Relaxed structures from a DFT study of CHNC(CH3)NC adsorbed on Ru(10-15)

They can include metastable forms and reference structures, such as a clean host or a free molecule. Learned potentials proposed many of the starting structures, and made any amorphous part.

A slab (C4H4N2Ru80), relaxed in rev-vdW-DF2 with the first 40 atoms held:
90
Lattice="12.5651 0 0 -1.1695 10.7792 0 0 0 25" pbc="T T F"
Ru 6.883 0.747 6
Ru 6.591 3.442 6
Ru 6.299 6.136 6
Ru 6.006 8.831 6
Ru 0.308 0.034 6.134
Ru 0.016 2.728 6.134
Ru -0.276 5.423 6.134
Ru -0.569 8.118 6.134
Ru 4.544 1.856 6.803
Ru 4.252 4.551 6.803
Ru 3.96 7.246 6.803
Ru 3.667 9.941 6.803
Ru 10.535 1.143 6.937
Ru 10.242 3.838 6.937
Ru 9.95 6.533 6.937
Ru 9.657 9.227 6.937
Ru 2.498 0.271 7.607
Ru 2.205 2.966 7.607
Ru 1.913 5.661 7.607
Ru 1.621 8.355 7.607
Ru 8.196 2.252 7.741
Ru 7.903 4.947 7.741
Ru 7.611 7.642 7.741
Ru 7.318 10.337 7.741
Ru 0.159 1.381 8.411
Ru -0.134 4.075 8.411
Ru -0.426 6.77 8.411
Ru -0.718 9.465 8.411
Ru 6.149 0.667 8.544
Ru 5.857 3.362 8.544
Ru 5.564 6.057 8.544
Ru 5.272 8.752 8.544
Ru 10.385 2.49 9.214
Ru 10.092 5.185 9.214
Ru 9.8 7.88 9.214
Ru 9.508 10.574 9.214
Ru 3.81 1.777 9.348
Ru 3.518 4.471 9.348
Ru 3.225 7.166 9.348
Ru 2.933 9.861 9.348
Ru 8.329 0.888 10.001
Ru 8.037 3.598 9.999
Ru 7.763 6.288 10.024
Ru 7.475 8.982 10.016
Ru 1.762 0.199 10.119
Ru 1.474 2.885 10.119
Ru 1.177 5.579 10.121
Ru 0.89 8.281 10.115
Ru 6.002 2.022 10.806
Ru 5.715 4.704 10.805
Ru 5.411 7.409 10.796
Ru 5.112 10.088 10.803
Ru 11.389 6.709 10.921
Ru 11.097 9.391 10.946
Ru 11.967 1.314 10.962
Ru 11.698 3.99 10.954
Ru 3.928 0.424 11.631
Ru 3.64 3.108 11.633
Ru 3.336 5.813 11.642
Ru 3.047 8.513 11.638
Ru 9.648 2.315 11.696
Ru 8.744 10.499 11.733
Ru 9.015 7.798 11.841
Ru 9.322 5.124 11.856
Ru 1.561 1.547 12.349
Ru 1.323 4.216 12.338
Ru 1.019 6.932 12.341
Ru 0.746 9.664 12.33
Ru 7.523 0.776 12.477
Ru 6.901 6.231 12.489
Ru 6.65 8.91 12.481
Ru 7.227 3.477 12.605
Ru 11.743 5.381 13.117
Ru 11.315 8.075 13.078
Ru 11.045 10.739 13.094
Ru 5.293 1.925 13.237
Ru 11.827 2.683 13.164
C 9.186 3.489 13.206
Ru 5 4.622 13.233
Ru 4.697 7.326 13.23
Ru 4.418 10.015 13.239
N 9.752 5.852 13.745
C 9.557 7.244 13.823
N 10.014 3.597 14.288
C 10.245 4.917 14.668
H 9.095 7.608 14.755
C 10.506 5.267 16.097
H 10.934 6.274 16.191
H 11.2 4.537 16.532
H 9.561 5.225 16.667

A slab (C4H4N2Ru80), relaxed in rev-vdW-DF2 with the first 40 atoms held:
90
Lattice="12.5651 0 0 -1.1695 10.7792 0 0 0 25" pbc="T T F"
Ru 6.883 0.747 6
Ru 6.591 3.442 6
Ru 6.299 6.136 6
Ru 6.006 8.831 6
Ru 0.308 0.034 6.134
Ru 0.016 2.728 6.134
Ru -0.276 5.423 6.134
Ru -0.569 8.118 6.134
Ru 4.544 1.856 6.803
Ru 4.252 4.551 6.803
Ru 3.96 7.246 6.803
Ru 3.667 9.941 6.803
Ru 10.535 1.143 6.937
Ru 10.242 3.838 6.937
Ru 9.95 6.533 6.937
Ru 9.657 9.227 6.937
Ru 2.498 0.271 7.607
Ru 2.205 2.966 7.607
Ru 1.913 5.661 7.607
Ru 1.621 8.355 7.607
Ru 8.196 2.252 7.741
Ru 7.903 4.947 7.741
Ru 7.611 7.642 7.741
Ru 7.318 10.337 7.741
Ru 0.159 1.381 8.411
Ru -0.134 4.075 8.411
Ru -0.426 6.77 8.411
Ru -0.718 9.465 8.411
Ru 6.149 0.667 8.544
Ru 5.857 3.362 8.544
Ru 5.564 6.057 8.544
Ru 5.272 8.752 8.544
Ru 10.385 2.49 9.214
Ru 10.092 5.185 9.214
Ru 9.8 7.88 9.214
Ru 9.508 10.574 9.214
Ru 3.81 1.777 9.348
Ru 3.518 4.471 9.348
Ru 3.225 7.166 9.348
Ru 2.933 9.861 9.348
Ru 8.338 0.896 10.006
Ru 8.03 3.574 10
Ru 7.746 6.313 10.004
Ru 7.49 8.979 10.028
Ru 1.766 0.189 10.114
Ru 1.477 2.889 10.127
Ru 1.183 5.582 10.121
Ru 0.881 8.281 10.123
Ru 6.001 2.022 10.813
Ru 5.714 4.7 10.82
Ru 5.413 7.413 10.797
Ru 5.126 10.097 10.804
Ru 11.976 1.312 10.941
Ru 11.702 4.012 10.93
Ru 11.391 6.685 10.945
Ru 11.093 9.39 10.954
Ru 3.932 0.434 11.646
Ru 3.635 3.123 11.639
Ru 9.346 5.093 11.621
Ru 3.336 5.806 11.649
Ru 3.033 8.507 11.643
Ru 9.649 2.383 11.74
Ru 8.753 10.504 11.747
Ru 9.03 7.774 11.866
Ru 1.596 1.527 12.332
Ru 1.275 4.231 12.344
Ru 1.02 6.92 12.335
Ru 0.73 9.665 12.342
Ru 7.53 0.795 12.482
Ru 6.915 6.231 12.47
Ru 6.662 8.92 12.485
Ru 7.286 3.524 12.568
Ru 12.199 0 13.089
Ru 11.845 2.656 13.113
Ru 11.355 8.04 13.079
Ru 5.308 1.935 13.24
Ru 4.989 4.635 13.243
Ru 11.44 5.345 13.161
Ru 4.706 7.332 13.228
Ru 4.421 10.022 13.233
C 9.994 3.722 13.307
C 9.708 7.413 14.066
N 8.926 3.965 14.17
N 9.889 6.055 14.311
C 8.921 5.192 14.726
H 9.122 7.992 14.796
H 7.349 6.513 15.389
C 7.882 5.603 15.714
H 7.153 4.794 15.846
H 8.36 5.827 16.682

A slab (C4H4N2Ru80), relaxed in rev-vdW-DF2 with the first 40 atoms held:
90
Lattice="12.5651 0 0 -1.1695 10.7792 0 0 0 25" pbc="T T F"
Ru 6.883 0.747 6
Ru 6.591 3.442 6
Ru 6.299 6.136 6
Ru 6.006 8.831 6
Ru 0.308 0.034 6.134
Ru 0.016 2.728 6.134
Ru -0.276 5.423 6.134
Ru -0.569 8.118 6.134
Ru 4.544 1.856 6.803
Ru 4.252 4.551 6.803
Ru 3.96 7.246 6.803
Ru 3.667 9.941 6.803
Ru 10.535 1.143 6.937
Ru 10.242 3.838 6.937
Ru 9.95 6.533 6.937
Ru 9.657 9.227 6.937
Ru 2.498 0.271 7.607
Ru 2.205 2.966 7.607
Ru 1.913 5.661 7.607
Ru 1.621 8.355 7.607
Ru 8.196 2.252 7.741
Ru 7.903 4.947 7.741
Ru 7.611 7.642 7.741
Ru 7.318 10.337 7.741
Ru 0.159 1.381 8.411
Ru -0.134 4.075 8.411
Ru -0.426 6.77 8.411
Ru -0.718 9.465 8.411
Ru 6.149 0.667 8.544
Ru 5.857 3.362 8.544
Ru 5.564 6.057 8.544
Ru 5.272 8.752 8.544
Ru 10.385 2.49 9.214
Ru 10.092 5.185 9.214
Ru 9.8 7.88 9.214
Ru 9.508 10.574 9.214
Ru 3.81 1.777 9.348
Ru 3.518 4.471 9.348
Ru 3.225 7.166 9.348
Ru 2.933 9.861 9.348
Ru 8.335 0.896 10.011
Ru 8.028 3.597 9.988
Ru 7.763 6.288 10.018
Ru 7.471 8.986 10.005
Ru 1.773 0.193 10.114
Ru 1.473 2.887 10.13
Ru 1.179 5.573 10.131
Ru 0.893 8.276 10.121
Ru 6.012 2.025 10.806
Ru 5.71 4.702 10.802
Ru 5.412 7.415 10.795
Ru 5.119 10.09 10.799
Ru 11.968 1.303 10.922
Ru 11.694 3.995 10.946
Ru 11.392 6.688 10.949
Ru 11.083 9.391 10.943
Ru 3.936 0.421 11.644
Ru 3.628 3.122 11.641
Ru 3.341 5.82 11.647
Ru 3.054 8.518 11.634
Ru 9.652 2.332 11.704
Ru 9.351 5.163 11.745
Ru 9.041 7.794 11.74
Ru 8.749 10.492 11.731
Ru 1.602 1.511 12.315
Ru 1.334 4.223 12.344
Ru 1.005 6.964 12.329
Ru 0.675 9.634 12.328
Ru 7.529 0.782 12.479
Ru 6.937 6.242 12.476
Ru 6.682 8.904 12.474
Ru 7.252 3.511 12.604
Ru 11.303 8.083 13.089
Ru 11.014 10.777 13.097
Ru 5.309 1.938 13.232
Ru 11.873 2.639 13.2
C 9.192 3.667 13.176
Ru 5.024 4.636 13.234
Ru 11.641 5.438 13.181
Ru 4.724 7.33 13.231
Ru 4.435 10.019 13.237
N 10.233 3.669 14.068
C 0.114 3.939 14.562
H 1.172 3.984 14.883
C 10.552 4.722 14.948
H 8.635 5.674 15.06
N 11.874 4.783 15.299
C 9.501 5.462 15.702
H 9.91 6.401 16.093
H 9.159 4.845 16.55

A slab (C4H4N2Ru80), relaxed in rev-vdW-DF2 with the first 40 atoms held:
90
Lattice="12.5651 0 0 -1.1695 10.7792 0 0 0 25" pbc="T T F"
Ru 6.883 0.747 6
Ru 6.591 3.442 6
Ru 6.299 6.136 6
Ru 6.006 8.831 6
Ru 0.308 0.034 6.134
Ru 0.016 2.728 6.134
Ru -0.276 5.423 6.134
Ru -0.569 8.118 6.134
Ru 4.544 1.856 6.803
Ru 4.252 4.551 6.803
Ru 3.96 7.246 6.803
Ru 3.667 9.941 6.803
Ru 10.535 1.143 6.937
Ru 10.242 3.838 6.937
Ru 9.95 6.533 6.937
Ru 9.657 9.227 6.937
Ru 2.498 0.271 7.607
Ru 2.205 2.966 7.607
Ru 1.913 5.661 7.607
Ru 1.621 8.355 7.607
Ru 8.196 2.252 7.741
Ru 7.903 4.947 7.741
Ru 7.611 7.642 7.741
Ru 7.318 10.337 7.741
Ru 0.159 1.381 8.411
Ru -0.134 4.075 8.411
Ru -0.426 6.77 8.411
Ru -0.718 9.465 8.411
Ru 6.149 0.667 8.544
Ru 5.857 3.362 8.544
Ru 5.564 6.057 8.544
Ru 5.272 8.752 8.544
Ru 10.385 2.49 9.214
Ru 10.092 5.185 9.214
Ru 9.8 7.88 9.214
Ru 9.508 10.574 9.214
Ru 3.81 1.777 9.348
Ru 3.518 4.471 9.348
Ru 3.225 7.166 9.348
Ru 2.933 9.861 9.348
Ru 8.326 0.891 10.003
Ru 8.039 3.603 9.996
Ru 7.763 6.298 10.005
Ru 7.459 8.987 10.005
Ru 1.772 0.194 10.125
Ru 1.479 2.881 10.121
Ru 1.174 5.589 10.118
Ru 0.89 8.265 10.122
Ru 6.008 2.006 10.816
Ru 5.707 4.718 10.799
Ru 5.418 7.405 10.799
Ru 5.125 10.109 10.817
Ru 11.996 1.303 10.931
Ru 11.376 6.688 10.937
Ru 11.1 9.395 10.934
Ru 11.689 4.007 10.959
Ru 3.932 0.427 11.641
Ru 3.332 5.813 11.644
Ru 9.653 2.418 11.655
Ru 3.634 3.113 11.65
Ru 9.34 5.097 11.715
Ru 9.044 7.803 11.738
Ru 3.05 8.515 11.654
Ru 8.774 10.469 11.737
Ru 1.568 1.526 12.349
Ru 1.331 4.231 12.318
Ru 0.721 9.605 12.328
Ru 0.985 6.933 12.353
Ru 7.222 3.547 12.466
Ru 6.972 6.221 12.472
Ru 6.655 8.883 12.482
Ru 7.582 0.844 12.587
Ru 11.301 8.083 13.087
Ru 10.97 10.709 13.113
Ru 5.295 1.951 13.241
Ru 11.811 2.631 13.155
Ru 5.018 4.639 13.23
Ru 11.62 5.288 13.172
Ru 4.723 7.33 13.231
Ru 4.437 10.02 13.242
C 10.297 1.06 13.268
N 9.247 1.351 14.141
N 10.52 3.19 14.613
C 10.863 4.479 14.796
C 9.413 2.455 14.892
H 8.01 3.924 15.562
H 10.664 4.982 15.759
H 7.558 2.227 15.911
C 8.394 2.934 15.865
H 8.837 3.04 16.869

A slab (C4H4N2Ru80), relaxed in rev-vdW-DF2 with the first 40 atoms held:
90
Lattice="12.5651 0 0 -1.1695 10.7792 0 0 0 25" pbc="T T F"
Ru 6.883 0.747 6
Ru 6.591 3.442 6
Ru 6.299 6.136 6
Ru 6.006 8.831 6
Ru 0.308 0.034 6.134
Ru 0.016 2.728 6.134
Ru -0.276 5.423 6.134
Ru -0.569 8.118 6.134
Ru 4.544 1.856 6.803
Ru 4.252 4.551 6.803
Ru 3.96 7.246 6.803
Ru 3.667 9.941 6.803
Ru 10.535 1.143 6.937
Ru 10.242 3.838 6.937
Ru 9.95 6.533 6.937
Ru 9.657 9.227 6.937
Ru 2.498 0.271 7.607
Ru 2.205 2.966 7.607
Ru 1.913 5.661 7.607
Ru 1.621 8.355 7.607
Ru 8.196 2.252 7.741
Ru 7.903 4.947 7.741
Ru 7.611 7.642 7.741
Ru 7.318 10.337 7.741
Ru 0.159 1.381 8.411
Ru -0.134 4.075 8.411
Ru -0.426 6.77 8.411
Ru -0.718 9.465 8.411
Ru 6.149 0.667 8.544
Ru 5.857 3.362 8.544
Ru 5.564 6.057 8.544
Ru 5.272 8.752 8.544
Ru 10.385 2.49 9.214
Ru 10.092 5.185 9.214
Ru 9.8 7.88 9.214
Ru 9.508 10.574 9.214
Ru 3.81 1.777 9.348
Ru 3.518 4.471 9.348
Ru 3.225 7.166 9.348
Ru 2.933 9.861 9.348
Ru 8.347 0.901 10.012
Ru 8.051 3.617 10.013
Ru 7.777 6.291 10.025
Ru 7.471 8.985 10.01
Ru 1.766 0.189 10.119
Ru 1.474 2.884 10.119
Ru 1.182 5.581 10.123
Ru 0.89 8.278 10.116
Ru 6 2.015 10.797
Ru 5.706 4.713 10.791
Ru 5.419 7.406 10.799
Ru 5.125 10.103 10.795
Ru 11.66 4.001 10.934
Ru 11.096 9.383 10.929
Ru 11.975 1.313 10.953
Ru 11.389 6.689 10.953
Ru 3.934 0.42 11.637
Ru 3.631 3.123 11.638
Ru 3.337 5.814 11.645
Ru 3.053 8.511 11.637
Ru 9.611 2.399 11.702
Ru 9.054 7.815 11.748
Ru 8.755 10.481 11.719
Ru 9.323 5.081 11.862
Ru 1.595 1.533 12.33
Ru 1.296 4.218 12.338
Ru 1.029 6.966 12.332
Ru 0.727 9.602 12.331
Ru 7.535 0.816 12.47
Ru 7.222 3.508 12.471
Ru 6.94 6.222 12.482
Ru 6.671 8.901 12.472
Ru 11.889 2.673 13.137
Ru 11.626 5.361 13.077
Ru 11.314 8.061 13.096
Ru 11.041 10.773 13.137
Ru 5.304 1.933 13.228
Ru 5.011 4.638 13.229
Ru 4.723 7.33 13.233
Ru 4.443 10.022 13.233
C 9.853 4.635 13.901
N 10.225 3.319 14.192
C 11.267 1.001 14.439
H 9.323 5.166 14.708
C 9.78 2.526 15.196
N 10.361 1.315 15.291
H 7.772 3.19 15.486
C 8.664 2.935 16.089
H 8.927 3.83 16.676
H 8.414 2.115 16.771
